Relaxed structures: amorphous SiO2/HfO2 with an oxide layer of 75% Cs and 25% Ca

Each slab has the added oxide between SiO2 below and HfO2 above. Learned potentials melted, quenched and relaxed it. DFT then relaxed only its middle, for up to 12 steps.

A slab (Ca2Cs6Hf24O101Si24), relaxed in r2SCAN:
157
Lattice="10.5 0 0 0 10.5 0 0 0 30" pbc="T T F"
O 8.546 9.016 5.146
O 9.991 1.163 5.343
O 8.214 6.169 5.376
O 1.482 3.083 5.771
O 9.409 3.753 5.789
Si 7.879 7.685 5.91
Si 9.007 10.452 5.898
O 6.736 4.058 5.972
O 7.59 0.715 6.114
Si 10.462 2.546 6.132
O 2.165 5.665 6.055
O 6.249 7.796 6.065
Si 8.198 4.75 6.219
O 4.088 3.887 6.392
O 3.49 7.952 6.359
Si 2.477 4.132 6.54
O 5.176 10.099 6.581
Si 4.969 8.501 6.803
Si 5.566 3.624 7.02
Si 2.273 7.023 6.953
O 0.841 7.789 7.002
Si 6.334 0.602 7.133
O 9.816 9.944 7.223
O 5.664 2.043 7.333
O 8.616 7.689 7.347
O 10.492 2.224 7.715
Si 10.016 8.405 7.724
O 8.33 4.993 7.836
O 2.137 4.033 8.124
O 5.89 4.426 8.419
O 4.992 8.235 8.392
O 6.987 0.029 8.498
O 2.608 6.528 8.478
Si 7.31 4.896 9.1
Si 10.418 1.561 9.196
Si 1.903 5.192 9.291
O 10.23 8.278 9.292
O 1.107 0.452 9.404
O 8.889 1.19 9.632
O 0.303 5.2 9.705
Si 4.085 8.006 9.657
O 2.62 8.741 9.681
Si 7.578 0.251 9.987
O 8.324 3.902 9.951
O 7.265 6.179 10.135
O 4.538 6.506 10.056
O 0.29 2.727 10.249
Si 9.871 4.048 10.477
Si 1.92 9.999 10.461
O 8.39 9.541 10.711
O 2.619 5.122 10.766
Si 9.768 8.678 10.782
O 4.874 8.868 10.786
O 6.241 0.553 10.888
O 3.16 0.268 11.225
Si 4.082 5.652 11.335
O 0.64 9.405 11.385
O 4.994 4.378 11.605
Si 7.744 6.692 11.643
O 9.25 7.358 11.569
Si 4.796 0.371 11.768
O 9.711 4.09 12.09
O 6.705 7.775 12.261
Si 5.169 8.22 12.253
O 4.76 1.839 12.453
O 7.152 3.083 12.484
O 4.176 6.9 12.485
Si 5.532 3.275 12.756
O 7.762 5.572 12.778
O 4.942 9.68 12.983
Si 8.343 4.067 13.069
Cs 0.776 2.097 13.796
O 5.176 3.843 14.158
O 8.764 3.728 14.546
Ca 6.556 4.028 15.947
Cs 9.588 7.547 16.021
Cs 3.059 3.725 16.148
Cs 3.45 7.271 16.16
Cs 3.826 0.283 16.314
Cs 9.072 0.563 16.373
O 6.288 2.059 16.906
Ca 9.707 4.295 16.921
O 1.063 5.589 16.901
O 7.829 5.579 16.967
O 1.201 9.123 17.016
O 0.539 2.483 17.096
O 5.176 5.157 17.259
Hf 6.514 5.843 18.472
O 5.239 7.616 18.654
O 5.127 0.206 18.765
O 7.704 0.301 18.828
O 10.413 0.372 18.793
O 2.44 0.541 18.788
Hf 6.424 1.92 18.831
O 2.409 3.867 18.846
Hf 1.313 5.723 18.834
O 2.565 7.404 18.805
O 7.757 7.719 18.758
O 7.327 3.813 18.896
Hf 1.077 2.103 18.979
Hf 1.147 9.156 18.951
O 0.002 7.259 19.103
O 10.194 4.503 19.175
Hf 6.347 9.169 19.327
O 4.842 2.363 20.027
O 4.952 5.523 20.157
Hf 3.724 0.418 20.332
Hf 3.881 7.362 20.302
Hf 9.097 0.426 20.363
O 10.105 2.241 20.406
Hf 8.726 3.826 20.369
Hf 3.678 3.959 20.404
Hf 8.97 7.572 20.351
O 10.169 9.212 20.591
O 7.969 5.733 20.747
O 2.455 9.218 20.72
O 2.419 2.137 20.85
O 7.607 2.072 20.807
O 2.391 5.693 20.81
O 4.955 9.12 20.751
O 7.667 9.188 20.886
O 3.591 0.417 22.476
O 8.843 0.42 22.484
O 3.59 3.921 22.477
O 8.84 3.923 22.484
O 3.592 7.42 22.476
O 8.842 7.419 22.483
O 1.063 0.425 22.675
O 6.315 0.427 22.675
O 1.062 3.924 22.672
O 6.314 3.926 22.675
O 1.064 7.423 22.674
O 6.316 7.426 22.677
Hf 2.177 2.175 22.96
Hf 7.429 2.175 22.967
Hf 2.178 5.674 22.96
Hf 7.43 5.675 22.969
Hf 2.179 9.174 22.961
Hf 7.431 9.175 22.968
Hf 4.842 0.423 24.061
Hf 10.095 0.424 24.067
Hf 4.843 3.924 24.061
Hf 10.095 3.924 24.066
Hf 4.843 7.424 24.062
Hf 10.095 7.423 24.066
O 3.548 2.172 24.431
O 8.799 2.175 24.44
O 3.55 5.675 24.432
O 8.8 5.676 24.442
O 3.549 9.172 24.433
O 8.801 9.171 24.441
O 0.741 2.175 24.488
O 5.989 2.174 24.489
O 0.743 5.673 24.487
O 5.989 5.674 24.489
O 0.741 9.175 24.487
O 5.989 9.176 24.488

A slab (Ca2Cs6Hf24O101Si24), relaxed in r2SCAN:
157
Lattice="10.5 0 0 0 10.5 0 0 0 30" pbc="T T F"
O 1.194 2.421 5.167
O 9.444 0.815 5.526
O 1.853 4.984 5.549
O 3.773 2.955 5.592
O 1.628 7.661 5.644
O 5.391 8.342 5.801
O 7.312 9.922 5.825
O 5.031 0.62 5.941
Si 2.246 3.444 5.884
O 3.962 6.274 5.871
O 1.341 10.381 5.945
Si 0.433 1.247 5.988
O 9.752 8.802 6.115
Si 2.404 6.354 6.239
O 6.418 5.698 6.372
Si 0.856 8.887 6.383
Si 5.823 9.786 6.414
Si 8.786 10.09 6.378
Si 4.861 2.137 6.499
O 6.269 3.005 6.511
Si 5.295 6.881 6.514
Si 6.443 4.4 7.364
O 0.125 1.775 7.492
O 2.088 3.343 7.483
O 2.34 6.485 7.868
O 1.108 8.76 7.98
O 5.719 9.681 8.043
O 8.699 10.322 7.993
O 4.353 1.982 8.05
O 5.27 7.155 8.116
O 5.158 4.375 8.359
O 7.704 4.504 8.395
Si 0.986 2.712 8.472
Si 1.553 7.498 8.882
Si 5.941 8.342 8.972
O 0.121 3.906 9.119
O 7.565 8.17 9.088
Si 4.46 3.161 9.206
O 0.331 6.616 9.408
Si 8.396 9.541 9.365
O 1.603 1.711 9.544
O 3.224 3.853 10.009
Si 7.817 4.601 10.024
Si 0.151 5.183 10.114
O 2.39 8.06 10.142
O 9.754 9.264 10.209
O 5.279 2.431 10.419
O 5.233 8.371 10.398
O 7.434 10.384 10.385
O 9.148 5.257 10.631
O 7.737 3.112 10.701
O 6.66 5.494 10.724
Si 1.654 1.316 11.086
O 2.659 0.055 11.153
O 1.235 4.952 11.275
Si 6.41 2.681 11.541
Si 2.599 4.06 11.537
Si 2.393 8.996 11.453
O 0.186 0.843 11.604
Si 10.127 9.822 11.686
O 2.097 2.547 11.996
Si 5.155 8.171 11.998
Si 7.275 10.345 12.005
O 0.907 8.922 12.196
O 6.769 1.335 12.399
Si 6.512 5.48 12.382
O 3.615 8.545 12.412
O 6.009 3.863 12.597
O 5.408 6.699 12.566
O 6.217 9.265 12.586
O 8.769 9.928 12.582
O 3.424 4.66 12.702
O 7.699 5.678 13.372
Cs 9.403 2.848 13.8
Cs 2.079 6.725 14.213
Ca 4.346 3.899 14.678
O 10.324 5.677 15.53
Ca 8.029 5.492 15.633
O 5.057 2.304 15.96
Cs 10.214 8.764 16.099
O 0.308 2.89 16.225
O 2.676 4.557 16.165
O 5.401 5.071 16.331
O 8.902 0.67 16.406
Cs 6.388 9.793 16.406
Cs 2.494 0.932 16.481
O 7.902 3.393 16.592
Hf 0.721 4.685 16.876
O 8.218 7.076 17.054
O 3.076 7.306 17.218
Hf 6.069 3.201 17.349
Hf 9.383 2.147 17.447
Hf 3.825 5.464 17.535
O 9.908 4.515 18.443
O 0.577 1.352 18.468
O 6.387 1.52 18.479
O 1.788 5.438 18.647
O 4.472 3.865 18.716
O 0.677 8.504 18.736
O 6.799 4.926 18.797
Hf 7.735 6.681 18.84
O 6.555 8.271 18.833
Hf 2.391 7.573 19.108
O 8.846 2.259 19.563
O 4.2 6.386 19.578
O 3.631 9.026 19.622
Cs 3.557 1.37 20.027
Hf 0.315 5.094 20.111
O 9.318 6.771 20.084
Hf 7.223 1.294 20.205
Hf 0.009 1.367 20.305
Hf 5.455 4.841 20.281
Hf 5.328 8.353 20.339
O 8.963 10.291 20.287
Hf 10.155 8.679 20.423
O 0.918 3.226 20.798
O 1.298 6.816 20.823
O 6.362 3.061 20.88
O 6.427 6.593 20.877
O 6.231 10.128 20.867
O 1.043 10.159 20.904
O 5.093 1.412 22.508
O 10.343 1.413 22.507
O 5.091 4.915 22.507
O 10.341 4.915 22.506
O 5.091 8.413 22.506
O 10.342 8.415 22.505
O 2.37 1.406 22.703
O 7.62 1.408 22.704
O 2.37 4.905 22.702
O 7.62 4.905 22.705
O 2.37 8.406 22.703
O 7.62 8.406 22.702
Hf 1.257 3.156 22.991
Hf 6.507 3.158 22.992
Hf 1.258 6.656 22.989
Hf 6.507 6.656 22.991
Hf 1.257 10.156 22.991
Hf 6.507 10.156 22.99
Hf 3.843 1.405 24.093
Hf 9.094 1.407 24.093
Hf 3.842 4.906 24.092
Hf 9.094 4.906 24.091
Hf 3.843 8.405 24.091
Hf 9.093 8.406 24.091
O 2.697 3.155 24.517
O 5.138 3.16 24.464
O 7.948 3.156 24.52
O 10.389 3.162 24.461
O 2.698 6.655 24.515
O 5.138 6.661 24.464
O 7.949 6.656 24.516
O 10.389 6.661 24.462
O 2.698 10.155 24.517
O 5.139 10.158 24.463
O 7.948 10.156 24.515
O 10.389 10.161 24.465

A slab (Ca2Cs6Hf24O101Si24), relaxed in r2SCAN:
157
Lattice="10.5 0 0 0 10.5 0 0 0 30" pbc="T T F"
O 4.05 3.231 5.244
O 6.595 4.036 5.316
O 1.349 4.02 5.496
O 7.47 6.649 5.507
O 6.12 1.372 5.653
O 3.249 5.728 5.726
O 5.039 7.69 5.662
Si 5.555 2.891 5.828
O 9.084 4.483 5.915
O 6.96 9.418 5.863
Si 2.902 4.169 5.976
Si 7.578 5.099 6.08
Si 6.583 7.89 6.143
O 8.576 0.774 6.335
Si 0.034 3.964 6.48
Si 3.808 7.034 6.49
Si 7.029 0.372 6.589
O 2.605 8.134 6.6
O 0.534 10.145 6.832
O 0.008 2.388 6.868
Si 9.966 0.881 7.145
O 5.448 2.96 7.435
Si 1.488 8.949 7.486
O 2.979 3.756 7.567
O 6.995 5.216 7.616
O 0.316 5.029 7.672
O 6.71 7.757 7.767
O 4.504 6.445 7.864
O 0.514 7.755 8.042
O 6.599 0.377 8.214
Si 6.077 6.374 8.334
Si 4.164 3.02 8.392
O 2.411 9.719 8.572
O 9.461 0.794 8.674
Si 0.559 6.25 8.683
O 3.743 1.508 8.8
O 1.235 1.664 9.343
Si 2.516 0.651 9.359
O 1.992 6.124 9.405
O 9.844 6.226 9.745
Si 6.789 0.195 9.799
O 4.808 3.588 9.776
O 6.012 6.129 9.918
Si 10.231 1.456 9.986
O 6.874 1.707 10.25
O 8.025 9.812 10.471
O 5.478 10.041 10.506
O 9.616 2.789 10.673
Si 5.979 2.953 10.796
O 2.749 0.344 10.929
O 7.247 3.993 10.894
Si 2.347 6.668 10.878
O 2.634 8.247 10.984
O 10.483 0.388 11.168
Si 9.868 6.372 11.345
O 3.619 5.804 11.361
Si 5.277 6.162 11.393
O 5.169 7.739 11.584
Si 8.589 3.607 11.741
O 0.969 6.471 11.776
O 8.943 7.646 11.781
Si 5.438 9.24 11.906
Si 8.314 9.157 11.94
Si 2.697 9.572 11.902
O 5.251 2.558 12.139
O 9.358 5.047 12.071
Cs 2.459 3.102 12.393
O 5.92 5.541 12.685
O 6.857 9.257 12.714
Si 0.163 0.175 12.791
O 4.101 9.666 12.767
O 1.437 9.583 12.9
O 9.281 9.821 13.062
O 8.24 3 13.157
O 0.456 1.349 13.758
Ca 6.08 3.645 13.819
Cs 2.618 6.65 14.282
O 4.058 3.82 14.788
Cs 7.954 6.882 14.81
Cs 10.195 3.374 15.54
Cs 4.167 0.36 15.756
Cs 10.45 9.689 16.425
O 0.6 6.78 16.457
Hf 4.074 3.89 16.669
O 5.952 5.567 16.674
O 2.428 2.588 16.812
O 3.269 5.841 16.824
O 5.794 2.686 17.024
O 6.01 8.729 17.287
Hf 4.858 7.019 17.398
Hf 1.518 6.578 18.068
O 8.375 0.599 18.396
O 8.609 3.749 18.402
O 3.213 7.852 18.395
Hf 7.045 2.397 18.541
O 3.443 0.672 18.572
Ca 7.285 5.597 18.637
O 0.626 0.671 18.676
Hf 2.097 2.089 18.721
O 3.109 4.034 18.704
O 8.208 7.726 18.664
Hf 7.093 9.447 18.858
O 0.613 8.114 19.079
O 5.247 6.36 19.238
O 0.214 5.595 19.332
O 6.138 0.83 19.411
O 6.065 3.777 19.606
Hf 9.701 0.82 20.01
O 0.529 2.66 20.11
Hf 9.659 4.082 20.147
Hf 9.591 7.524 20.091
O 5.57 9.037 20.12
Hf 4.391 0.421 20.236
Hf 4.273 4.26 20.226
Hf 4.004 7.726 20.249
O 3.434 2.34 20.643
O 8.426 2.34 20.619
O 8.691 9.459 20.552
O 8.474 5.806 20.684
O 3.154 5.924 20.752
O 3.07 9.435 20.769
O 4.403 0.639 22.345
O 9.652 0.64 22.338
O 4.401 4.135 22.346
O 9.65 4.137 22.34
O 4.398 7.633 22.339
O 9.648 7.635 22.334
O 1.873 0.638 22.539
O 7.12 0.634 22.535
O 1.87 4.136 22.54
O 7.119 4.134 22.538
O 1.867 7.636 22.528
O 7.118 7.635 22.528
Hf 2.987 2.388 22.83
Hf 8.236 2.385 22.823
Hf 2.984 5.888 22.823
Hf 8.234 5.886 22.817
Hf 2.984 9.385 22.821
Hf 8.234 9.385 22.815
Hf 0.398 0.635 23.926
Hf 5.649 0.632 23.93
Hf 0.395 4.136 23.928
Hf 5.648 4.134 23.931
Hf 0.395 7.635 23.92
Hf 5.647 7.633 23.923
O 4.35 2.388 24.309
O 6.793 2.382 24.349
O 9.599 2.388 24.3
O 1.54 5.888 24.347
O 4.348 5.888 24.301
O 6.792 5.886 24.345
O 9.597 5.891 24.296
O 1.542 9.383 24.345
O 4.35 9.384 24.295
O 6.794 9.381 24.345
O 9.599 9.386 24.291
O 1.541 2.386 24.353

A slab (Ca2Cs6Hf24O101Si24), relaxed in r2SCAN:
157
Lattice="10.5 0 0 0 10.5 0 0 0 30" pbc="T T F"
O 5.556 5.339 5.349
O 2.915 6.08 5.376
O 3.831 10.454 5.389
O 4.749 7.971 5.47
O 6.627 9.704 5.493
O 1.243 9.675 5.624
O 7.293 3.114 5.902
Si 4.431 6.442 5.855
O 9.223 9.119 5.892
Si 5.069 9.499 5.929
O 1.045 4.351 6.01
O 0.517 7.113 6.008
Si 2.395 0.167 6.187
O 1.891 1.73 6.242
O 9.864 2.401 6.313
Si 6.113 4.17 6.348
Si 1.555 5.878 6.266
Si 0.204 8.68 6.4
Si 7.862 9.688 6.57
Si 0.844 2.901 6.746
O 4.822 3.277 6.82
Si 8.362 2.306 6.879
O 8.015 0.734 7.058
O 4.457 6.346 7.469
O 5.171 9.845 7.528
O 6.718 4.893 7.687
O 2.683 10.059 7.674
O 1.917 5.953 7.847
O 7.599 8.615 7.785
O 0.293 8.938 8.007
Si 4.509 2.993 8.4
O 8.348 3.036 8.35
O 0.941 3.118 8.36
Si 3.371 5.82 8.532
Si 4.021 10.445 8.509
O 3.85 1.557 8.599
Si 7.117 3.914 8.93
O 3.652 4.265 8.949
O 0.885 0.633 9.246
O 5.915 2.882 9.246
Si 8.071 8.619 9.318
Si 0.34 9.649 9.424
Si 0.983 2.185 9.717
O 9.21 9.727 9.721
O 3.213 6.754 9.846
O 8.507 7.138 9.754
O 4.113 9.823 9.979
O 7.433 4.797 10.245
O 6.851 9.177 10.24
O 1.225 8.649 10.28
O 2.305 2.416 10.579
O 10.185 2.341 10.688
Si 2.154 7.459 10.883
Si 8.022 6.144 10.962
Ca 7.997 0.957 11.131
O 1.234 6.364 11.595
Si 3.871 9.654 11.6
O 6.87 7.04 11.774
Si 6.72 8.67 11.809
O 9.195 5.742 11.947
O 3.089 8.277 11.919
O 10.152 0.121 12.047
O 3.12 0.43 12.16
Si 2.732 2.068 12.155
Si 10.257 1.78 12.299
O 5.342 9.359 12.278
O 7.904 9.456 12.571
O 3.886 2.904 12.741
Si 10.492 6.466 12.71
O 10.118 8.059 12.713
O 8.798 2.157 12.776
O 1.217 2.138 12.863
Si 9.531 9.517 13.168
O 0.368 5.79 14.045
Cs 3.581 5.388 14.157
O 9.611 10.008 14.623
Cs 7.246 2.59 15.312
Cs 1.655 8.597 15.749
Cs 7.059 6.073 15.789
Cs 1.303 1.753 15.857
Cs 6.637 9.651 15.868
Hf 0.287 5.233 16.212
O 2.137 4.668 16.335
O 4.435 7.407 16.267
O 9.648 3.702 16.421
O 9.799 6.964 16.514
O 5.5 1.62 18.112
O 8.193 1.789 18.149
O 2.856 1.637 18.187
Ca 4.127 3.57 18.229
O 8.17 5.369 18.239
O 5.391 5.527 18.168
Hf 4.333 7.341 18.209
O 8.221 8.925 18.207
O 2.973 9.07 18.205
O 0.232 5.316 18.302
O 0.232 8.993 18.301
O 0.151 1.814 18.386
O 5.505 9.021 18.352
Hf 9.403 7.18 18.529
Hf 9.348 3.566 18.581
Hf 9.37 0.126 18.768
Hf 4.115 0.173 18.792
O 2.633 6.871 19.332
Hf 1.59 1.896 19.8
Hf 6.714 1.895 19.758
O 2.577 3.726 19.76
Hf 6.692 5.361 19.754
Hf 1.578 8.865 19.765
Hf 1.478 5.335 19.9
Hf 6.839 8.839 19.866
O 7.894 3.586 19.968
O 7.927 7.119 19.992
O 7.924 0.14 20.122
O 2.675 0.119 20.221
O 5.432 3.597 20.204
O 0.195 7.172 20.232
O 5.401 7.19 20.219
O 0.171 0.086 20.301
O 5.413 0.185 20.334
O 0.088 3.623 20.268
O 1.303 1.883 21.934
O 6.553 1.883 21.932
O 1.304 5.383 21.936
O 6.554 5.385 21.934
O 1.307 8.878 21.939
O 6.555 8.881 21.935
O 4.026 1.891 22.128
O 9.276 1.882 22.126
O 4.025 5.394 22.13
O 9.277 5.386 22.13
O 4.026 8.889 22.129
O 9.278 8.883 22.129
Hf 5.141 0.139 22.415
Hf 10.392 0.134 22.417
Hf 5.141 3.642 22.416
Hf 10.391 3.634 22.416
Hf 5.144 7.14 22.418
Hf 10.395 7.135 22.421
Hf 2.556 1.889 23.518
Hf 7.804 1.882 23.516
Hf 2.556 5.39 23.522
Hf 7.806 5.384 23.519
Hf 2.559 8.887 23.523
Hf 7.807 8.883 23.519
O 1.26 0.139 23.891
O 3.702 0.141 23.94
O 6.509 0.137 23.89
O 8.951 0.133 23.941
O 1.26 3.64 23.892
O 3.702 3.641 23.942
O 6.51 3.638 23.89
O 8.951 3.632 23.94
O 1.265 7.134 23.897
O 3.708 7.142 23.949
O 6.514 7.135 23.892
O 8.956 7.135 23.947

A slab (Ca2Cs6Hf24O101Si24), relaxed in r2SCAN:
157
Lattice="10.5 0 0 0 10.5 0 0 0 30" pbc="T T F"
O 7.792 6.409 5.299
O 9.318 0.576 5.412
O 5.131 6.697 5.407
O 0.735 9.336 5.436
O 4.4 3.028 5.489
O 6.5 4.325 5.452
O 9.634 3.344 5.582
O 7.236 1.981 5.737
O 1.735 3.892 5.674
O 2.828 7.731 5.696
O 10.344 5.91 5.79
Si 6.416 5.857 5.873
Si 8.843 1.992 6.072
Si 5.953 2.95 6.053
O 9.013 8.357 6.052
Si 9.833 9.723 6.148
Si 0.259 4.372 6.193
Si 9.035 6.769 6.254
Si 2.049 9.017 6.294
Si 3.193 3.701 6.402
O 2.794 10.474 6.401
Si 3.943 6.858 6.509
O 3.531 5.275 6.883
O 3.059 2.506 7.524
O 6.294 5.914 7.503
O 9.304 1.963 7.641
O 5.747 2.725 7.642
O 4.352 7.884 7.745
O 9.842 10.011 7.749
Si 2.815 0.906 7.754
O 0.318 4.396 7.82
O 8.743 6.346 7.827
O 1.593 8.544 7.776
O 1.346 0.961 8.445
Si 10.226 0.905 8.475
O 3.918 0.04 8.639
Si 7.461 5.685 8.605
O 7.516 4.09 8.922
Si 4.249 8.979 8.98
Si 6.303 3.033 9.105
O 1.484 6.346 9.25
Si 0.63 4.946 9.341
Si 1.595 7.958 9.265
O 5.653 8.995 9.791
O 6.867 1.756 9.931
O 3.037 8.378 9.928
O 9.762 1.058 9.984
O 5.09 3.682 9.963
O 6.963 6.391 9.961
O 1.508 3.817 10.084
O 0.393 8.666 10.068
O 9.859 5.342 10.314
O 8.25 9.002 10.571
O 2.913 1.454 10.717
Si 6.689 9.052 11.022
Si 2.109 2.707 11.132
Si 9.749 8.816 11.194
Si 6.932 1.516 11.538
Si 6.693 6.2 11.546
Si 9.942 1.206 11.566
Si 4.858 3.724 11.566
O 6.487 10.462 11.843
Si 9.643 5.798 11.914
O 0.685 2.171 11.963
O 3.287 3.654 12.002
O 5.444 5.23 11.986
O 6.373 7.758 12.009
O 8.464 1.731 12.1
O 9.805 7.464 12.059
O 10.104 10.146 12.108
O 5.847 2.554 12.212
O 8.023 5.601 12.221
Cs 2.587 6.575 12.726
O 0.094 5.13 12.946
Cs 3.453 0.066 13.235
Cs 10.423 2.977 14.812
Cs 6.218 6.473 15.332
O 2.364 1.423 15.492
O 2.977 6.754 15.478
O 7.644 3.985 15.89
Cs 9.762 10.164 16.073
Cs 9.884 6.225 16.153
O 4.123 9.561 16.242
Ca 2.982 4.786 16.926
Hf 2.812 0.478 17.041
Hf 3.128 7.88 17.034
O 1.681 9.359 17.249
Ca 6.048 9.931 17.349
Hf 6.932 3.154 17.377
O 1.046 3.803 17.436
O 7.791 8.573 17.369
O 4.912 3.342 17.535
O 7.478 1.229 17.558
O 4.463 6.32 17.675
O 1.597 6.721 17.903
O 1.316 1.275 18.386
O 4.385 0.925 18.479
O 8.253 6.263 18.58
O 4.598 8.558 18.822
O 8.186 3.268 18.956
Hf 1.159 3.222 19.228
Hf 8.12 8.298 19.239
O 2.91 4.5 19.331
O 9.421 10.008 19.332
Hf 4.541 3.109 19.502
Hf 8.049 1.146 19.584
Hf 4.744 6.545 19.591
O 6.783 9.974 19.634
O 5.942 4.721 19.712
Hf 1.087 6.356 19.728
Hf 0.819 0.118 19.879
O 10.336 4.711 19.87
Hf 8.118 5.001 19.946
Hf 4.526 10.171 20.004
O 2.606 9.84 20.141
O 10.059 1.878 20.248
O 9.996 7.517 20.217
O 6.229 2.033 20.265
O 2.871 2.199 20.321
O 2.902 7.094 20.326
O 6.518 7.336 20.288
O 1.145 0.768 21.898
O 4.642 0.769 21.898
O 8.143 0.77 21.899
O 1.145 6.02 21.89
O 4.645 6.021 21.889
O 8.146 6.021 21.891
O 1.145 3.295 22.087
O 4.642 3.295 22.085
O 8.143 3.297 22.087
O 1.144 8.547 22.087
O 4.65 8.548 22.086
O 8.148 8.55 22.084
Hf 2.893 2.178 22.38
Hf 6.392 2.181 22.377
Hf 9.893 2.18 22.378
Hf 2.897 7.432 22.37
Hf 6.398 7.432 22.37
Hf 9.895 7.432 22.373
Hf 1.146 4.768 23.475
Hf 4.644 4.768 23.473
Hf 8.145 4.769 23.475
Hf 1.145 10.015 23.481
Hf 4.647 10.016 23.48
Hf 8.146 10.016 23.481
O 2.893 6.061 23.842
O 6.395 6.064 23.845
O 9.897 6.062 23.847
O 2.892 0.808 23.855
O 6.39 0.813 23.853
O 9.897 0.811 23.853
O 2.895 3.619 23.904
O 6.392 3.623 23.899
O 9.894 3.621 23.902
O 2.897 8.866 23.9
O 6.4 8.869 23.902
O 9.893 8.867 23.905

A slab (Ca2Cs6Hf24O101Si24), relaxed in r2SCAN:
157
Lattice="10.5 0 0 0 10.5 0 0 0 30" pbc="T T F"
O 3.676 7.601 5.219
O 5.307 5.463 5.434
O 3.082 10.198 5.353
O 2.122 2.226 5.516
O 2.661 4.949 5.509
O 0.123 4.007 5.711
O 5.762 9.239 5.726
Si 3.829 6.07 5.816
O 0.396 0.261 5.944
Si 4.127 9.036 5.898
O 7.866 4.524 5.968
O 7.292 7.121 5.959
O 8.358 9.813 6.023
Si 1.979 0.696 6.091
O 8.884 2.026 6.069
Si 1.704 3.715 6.072
Si 6.698 5.622 6.315
Si 9.169 3.607 6.393
Si 7.172 8.71 6.392
Si 9.377 0.523 6.521
O 3.804 6.419 7.399
O 4.008 9.13 7.515
O 2.336 0.606 7.686
O 1.901 3.538 7.675
O 6.119 5.39 7.867
O 9.402 3.874 7.978
O 7.287 8.563 8.026
O 9.405 0.626 8.148
O 8.967 6.445 8.262
Si 3.455 10.267 8.51
Si 4.685 5.792 8.59
Si 9.754 5.168 8.883
O 0.86 5.498 8.935
Si 8.414 7.812 8.936
O 4.608 0.813 9.033
Si 2.096 4.403 9.016
O 3.704 4.544 9.064
O 9.745 8.723 9.122
Si 9.63 10.289 9.481
O 4.927 6.725 9.825
O 2.812 9.497 9.783
O 0.427 0.304 10.292
O 9.318 4.886 10.393
O 7.801 7.419 10.368
O 1.821 3.753 10.505
Si 4.796 1.204 10.633
O 8.387 10.354 10.558
O 6.271 1.735 11.008
O 3.817 2.335 11.259
Si 3.275 9.315 11.308
O 4.564 10.314 11.511
Si 2.999 3.691 11.628
Si 0.677 0.202 11.879
Si 8.987 4.589 11.907
O 3.81 5.057 11.869
Si 7.383 7.158 11.872
O 3.446 7.83 11.859
O 8.115 3.248 11.991
Si 8.437 9.99 12.133
O 2.077 9.991 12.242
O 5.914 6.781 12.325
Si 6.979 2.167 12.397
O 0.449 1.666 12.473
O 8.33 5.962 12.518
Si 4.299 6.519 12.455
O 7.702 8.62 12.607
O 10 9.783 12.572
O 10.294 4.273 12.822
O 7.822 0.78 12.919
O 2.228 3.415 13.075
Si 0.687 2.997 13.343
O 6.295 2.666 13.726
Cs 1.012 6.74 13.783
O 4.023 6.598 14.027
Cs 5.42 9.315 14.397
O 0.197 2.642 14.845
Ca 8.224 2.056 15.035
Cs 3.856 2.072 15.547
Cs 6.359 5.22 15.625
O 6.785 0.797 15.963
O 2.248 4.386 16.048
O 9.916 5.288 16.185
Cs 10.014 9.952 16.542
Hf 0.663 3.719 16.614
Cs 3.101 6.92 16.892
O 8.696 2.4 17.314
O 7.974 7.351 17.326
O 1.36 2.127 17.811
Hf 9.485 6.289 17.833
Hf 6.64 1.161 17.86
O 5.418 2.78 18.114
O 0.484 7.617 18.116
O 5.198 10.388 18.36
O 0.261 4.446 18.592
O 7.948 10.153 18.588
Ca 6.544 8.39 18.669
O 8.085 4.886 18.766
O 1.307 10.01 18.847
Hf 8.947 3.045 19.146
O 4.249 5.208 19.158
O 4.347 8.153 19.417
Hf 1.493 1.285 19.514
O 7.403 1.922 19.8
Hf 4.617 3.367 19.797
O 3.528 1.474 19.971
O 10.013 1.501 20.044
Hf 0.865 8.383 19.96
O 9.739 6.623 20.16
Hf 4.385 10.079 20.21
Hf 8.276 0.19 20.441
Hf 0.92 5.081 20.411
O 2.114 6.706 20.351
Hf 4.309 6.562 20.536
O 6.356 6.848 20.461
Hf 7.929 5.716 20.562
O 2.506 3.881 20.773
O 9.707 9.268 20.845
O 6.304 9.691 20.832
O 6.139 4.098 20.892
O 9.567 4.133 20.934
O 2.602 9.29 20.935
O 0.911 0.085 22.527
O 4.411 0.088 22.521
O 7.902 0.087 22.524
O 0.913 5.337 22.532
O 4.415 5.34 22.533
O 7.904 5.338 22.535
O 0.915 2.808 22.72
O 4.412 2.811 22.725
O 7.91 2.811 22.723
O 0.914 8.058 22.723
O 4.417 8.057 22.726
O 7.913 8.057 22.723
Hf 2.664 3.924 23.014
Hf 6.161 3.928 23.017
Hf 9.664 3.925 23.012
Hf 2.666 9.172 23.007
Hf 6.163 9.174 23.007
Hf 9.663 9.173 23.008
Hf 0.913 1.335 24.11
Hf 4.412 1.334 24.11
Hf 7.91 1.337 24.109
Hf 0.914 6.588 24.115
Hf 4.415 6.587 24.12
Hf 7.913 6.588 24.119
O 2.665 0.038 24.48
O 6.158 0.041 24.481
O 9.656 0.04 24.48
O 2.661 2.48 24.539
O 6.161 2.483 24.539
O 9.664 2.481 24.532
O 2.664 5.29 24.489
O 6.161 5.291 24.497
O 9.665 5.291 24.487
O 2.664 7.732 24.537
O 6.166 7.736 24.542
O 9.664 7.733 24.538
